Relaxed structures: P63/mmc WB2(0001) on P21/m V2O5(001)

8 cells of WB2(0001) on 3 of V2O5(001), with [11-20] along [100]; the film is strained by +3.9% and +2.2% in the plane and −1.5% along its normal. The learned potential PET-MAD placed the film on the substrate, for up to three pairs of terminations. DFT then relaxed up to 6 Å on each side of the interface, with the rest of the substrate held and the rest of the film rigid, and the same atoms of each slab alone.

The interface (64 B, 90 O, 36 V and 32 W atoms), relaxed in r2SCAN+rVV10:
222
Lattice="0 6.2482 0 -10.6471 0 0 0 0 48" pbc="T T F"
O -7.982 1.88 6.947
O -4.433 1.88 6.947
O -0.884 1.88 6.947
O -7.987 5.883 8.328
O -4.438 5.883 8.328
O -0.889 5.883 8.328
V -7.984 1.484 8.451
V -4.435 1.484 8.451
V -0.886 1.484 8.451
O -9.762 1.509 9.063
O -6.213 1.509 9.063
O -2.664 1.509 9.063
O -7.988 3.382 9.193
O -4.439 3.382 9.193
O -0.889 3.382 9.193
V -7.988 4.907 9.748
V -4.439 4.907 9.748
V -0.89 4.907 9.748
O -9.762 5.21 10.21
O -6.213 5.21 10.21
O -2.664 5.21 10.21
O -7.989 0.82 10.691
O -4.439 0.82 10.691
O -0.89 0.82 10.691
V -9.764 1.134 11.137
V -6.215 1.134 11.137
V -2.665 1.134 11.137
O -9.762 2.663 11.666
O -6.213 2.663 11.666
O -2.664 2.663 11.666
O -7.988 4.529 11.837
O -4.439 4.529 11.837
O -0.89 4.529 11.837
V -9.763 4.567 12.441
V -6.214 4.567 12.441
V -2.665 4.567 12.441
O -9.76 0.152 12.568
O -6.211 0.152 12.568
O -2.662 0.152 12.568
O -7.985 1.953 13.939
O -4.436 1.953 13.939
O -0.887 1.953 13.939
O -9.76 4.147 13.949
O -6.211 4.147 13.949
O -2.662 4.147 13.949
O -7.985 5.948 15.32
O -4.436 5.948 15.32
O -0.887 5.948 15.32
V -7.985 1.554 15.464
V -4.436 1.554 15.464
V -0.887 1.554 15.464
O -9.76 1.559 16.064
O -6.211 1.559 16.064
O -2.662 1.559 16.064
O -7.985 3.425 16.218
O -4.436 3.425 16.218
O -0.887 3.425 16.218
V -7.985 4.974 16.749
V -4.436 4.974 16.749
V -0.887 4.974 16.749
O -9.76 5.287 17.22
O -6.211 5.287 17.22
O -2.662 5.287 17.22
O -7.985 0.85 17.663
O -4.436 0.85 17.663
O -0.887 0.85 17.663
V -9.76 1.163 18.135
V -6.211 1.163 18.135
V -2.662 1.163 18.135
O -9.76 2.712 18.666
O -6.211 2.712 18.666
O -2.662 2.712 18.666
O -7.985 4.577 18.82
O -4.436 4.577 18.82
O -0.887 4.577 18.82
V -9.76 4.583 19.42
V -6.211 4.583 19.42
V -2.662 4.583 19.42
O -9.76 0.189 19.564
O -6.211 0.189 19.564
O -2.662 0.189 19.564
O -7.985 1.99 20.935
O -4.436 1.99 20.935
O -0.887 1.99 20.935
O -9.76 4.184 20.945
O -6.211 4.184 20.945
O -2.662 4.184 20.945
V -0.895 1.703 22.444
O -8.059 6.013 22.411
V -7.96 1.749 22.476
V -4.5 1.652 22.459
O -0.826 6.044 22.481
O -4.515 5.999 22.587
O -2.67 1.476 23.085
O -9.768 1.515 23.151
O -6.26 1.542 23.233
O -4.455 3.389 23.225
O -0.868 3.421 23.224
O -8.04 3.455 23.242
V -8.048 5.058 23.744
V -0.855 4.992 23.789
V -4.473 4.903 23.878
O -2.631 5.187 24.408
O -6.343 5.165 24.488
O -9.746 5.107 24.629
V -9.808 1.03 24.897
V -2.65 1.054 24.858
O -8.075 0.689 25.016
O -0.895 0.479 25.131
O -4.397 0.909 25.062
V -6.246 1.097 25.265
O -2.347 2.684 25.426
O -9.943 2.606 25.598
O -4.386 4.483 25.794
O -6.348 2.677 25.902
V -2.565 4.229 26.128
V -6.235 4.486 26.31
V -9.929 4.155 26.378
O -8.182 4.51 26.764
O -6.224 0.165 26.852
O -0.956 4.48 27.301
O -2.838 6.129 27.725
O -2.936 3.057 27.822
O -9.867 0.043 27.945
O -5.381 4.409 27.983
O -9.858 2.95 28.131
W -1.095 6.13 28.826
W -8.692 1.42 28.933
W -1.155 2.999 28.86
W -8.727 4.64 28.858
W -3.605 1.42 28.994
W -6.246 6.126 28.951
W -6.257 2.95 29.07
W -3.628 4.579 29.054
B -0.121 1.438 30.394
B -0.072 4.589 30.37
B -5.369 1.414 30.48
B -8.02 3.024 30.489
B -2.743 2.992 30.5
B -5.396 4.573 30.533
B -8.014 6.116 30.471
B -2.729 6.137 30.49
B -8.94 1.45 31.041
B -0.939 2.999 31.026
B -0.944 6.135 31.023
B -3.631 1.427 31.143
B -8.94 4.565 31.054
B -6.27 2.993 31.175
B -3.617 4.564 31.199
B -6.265 6.125 31.154
W -0.062 4.568 32.646
W -5.405 1.416 32.732
W -0.069 1.435 32.666
W -8.067 3.016 32.71
W -2.733 2.999 32.711
W -5.402 4.569 32.731
W -8.059 6.111 32.701
W -2.729 6.123 32.705
B -8.947 1.437 34.249
B -7.173 1.437 34.25
B -3.624 1.437 34.249
B -1.85 1.437 34.25
B -9.835 2.999 34.25
B -6.286 2.999 34.249
B -4.512 2.999 34.25
B -0.962 2.999 34.249
B -8.947 4.561 34.249
B -7.173 4.561 34.25
B -3.624 4.561 34.249
B -1.85 4.561 34.25
B -9.835 6.123 34.25
B -6.286 6.123 34.249
B -4.512 6.123 34.25
B -0.962 6.123 34.249
W -5.397 1.437 35.793
W -0.074 1.437 35.793
W -8.059 2.999 35.793
W -2.736 2.999 35.793
W -5.397 4.561 35.793
W -0.074 4.561 35.793
W -8.059 6.123 35.793
W -2.736 6.123 35.793
B -8.94 1.435 37.352
B -3.617 1.435 37.352
B -6.279 2.997 37.352
B -0.955 2.997 37.352
B -8.94 4.559 37.352
B -3.617 4.559 37.352
B -6.279 6.121 37.352
B -0.955 6.121 37.352
B -5.396 1.437 38.002
B -0.072 1.437 38.002
B -8.057 2.999 38.002
B -2.734 2.999 38.002
B -5.396 4.561 38.002
B -0.072 4.561 38.002
B -8.057 6.123 38.002
B -2.734 6.123 38.002
W -8.937 1.438 39.579
W -3.614 1.438 39.579
W -6.276 3.001 39.579
W -0.952 3.001 39.579
W -8.937 4.563 39.579
W -3.614 4.563 39.579
W -6.276 6.125 39.579
W -0.952 6.125 39.579
B -7.16 1.437 41.098
B -5.39 1.437 41.114
B -1.836 1.437 41.098
B -0.067 1.437 41.114
B -9.821 2.999 41.098
B -8.052 2.999 41.114
B -4.498 2.999 41.098
B -2.728 2.999 41.114
B -7.16 4.561 41.098
B -5.39 4.561 41.114
B -1.836 4.561 41.098
B -0.067 4.561 41.114
B -9.821 6.123 41.098
B -8.052 6.123 41.114
B -4.498 6.123 41.098
B -2.728 6.123 41.114

The strained slab of P63/mmc WB2(0001) alone (64 B and 32 W atoms), relaxed in r2SCAN+rVV10:
96
Lattice="0 6.2482 0 -10.6471 0 0 0 0 25.6" pbc="T T F"
W -8.959 1.445 6.72
W -3.636 1.445 6.72
W -6.298 3.007 6.72
W -0.975 3.007 6.72
W -8.96 4.569 6.72
W -3.637 4.569 6.72
W -6.298 6.132 6.72
W -0.975 6.131 6.72
B -5.419 1.445 8.181
B -0.096 1.445 8.181
B -8.081 3.007 8.181
B -2.757 3.007 8.181
B -5.419 4.569 8.181
B -0.096 4.569 8.181
B -8.081 6.131 8.181
B -2.757 6.131 8.181
B -8.969 1.445 8.825
B -3.645 1.445 8.825
B -6.307 3.007 8.825
B -0.984 3.007 8.825
B -8.969 4.569 8.825
B -3.646 4.569 8.825
B -6.307 6.131 8.825
B -0.984 6.131 8.825
W -5.423 1.445 10.436
W -0.099 1.445 10.436
W -8.084 3.007 10.436
W -2.761 3.007 10.436
W -5.423 4.569 10.436
W -0.099 4.569 10.436
W -8.084 6.131 10.436
W -2.761 6.131 10.436
B -8.973 1.445 11.985
B -7.199 1.445 11.985
B -3.65 1.445 11.985
B -1.875 1.445 11.985
B -9.861 3.007 11.985
B -6.311 3.007 11.985
B -4.537 3.007 11.985
B -0.988 3.007 11.985
B -8.973 4.569 11.985
B -7.199 4.569 11.985
B -3.65 4.569 11.985
B -1.875 4.569 11.985
B -9.861 6.131 11.985
B -6.311 6.131 11.985
B -4.537 6.131 11.985
B -0.988 6.131 11.985
W -5.423 1.445 13.529
W -0.1 1.445 13.529
W -8.085 3.007 13.529
W -2.761 3.007 13.529
W -5.423 4.569 13.529
W -0.1 4.569 13.529
W -8.085 6.131 13.529
W -2.761 6.131 13.529
B -8.966 1.444 15.087
B -3.643 1.444 15.087
B -6.304 3.006 15.087
B -0.981 3.006 15.087
B -8.966 4.568 15.087
B -3.643 4.568 15.087
B -6.304 6.13 15.087
B -0.981 6.13 15.087
B -5.421 1.446 15.737
B -0.098 1.446 15.737
B -8.083 3.008 15.737
B -2.759 3.008 15.737
B -5.421 4.57 15.737
B -0.098 4.57 15.737
B -8.083 6.132 15.737
B -2.759 6.132 15.737
W -8.963 1.447 17.314
W -3.639 1.447 17.314
W -6.301 3.009 17.314
W -0.978 3.009 17.314
W -8.963 4.571 17.314
W -3.639 4.571 17.314
W -6.301 6.133 17.314
W -0.978 6.133 17.314
B -7.185 1.445 18.834
B -5.416 1.445 18.85
B -1.862 1.445 18.834
B -0.092 1.445 18.85
B -9.847 3.007 18.834
B -8.077 3.007 18.85
B -4.523 3.007 18.834
B -2.754 3.007 18.85
B -7.185 4.569 18.834
B -5.416 4.569 18.85
B -1.862 4.569 18.834
B -0.092 4.569 18.85
B -9.847 6.132 18.834
B -8.077 6.131 18.85
B -4.523 6.132 18.834
B -2.754 6.131 18.85
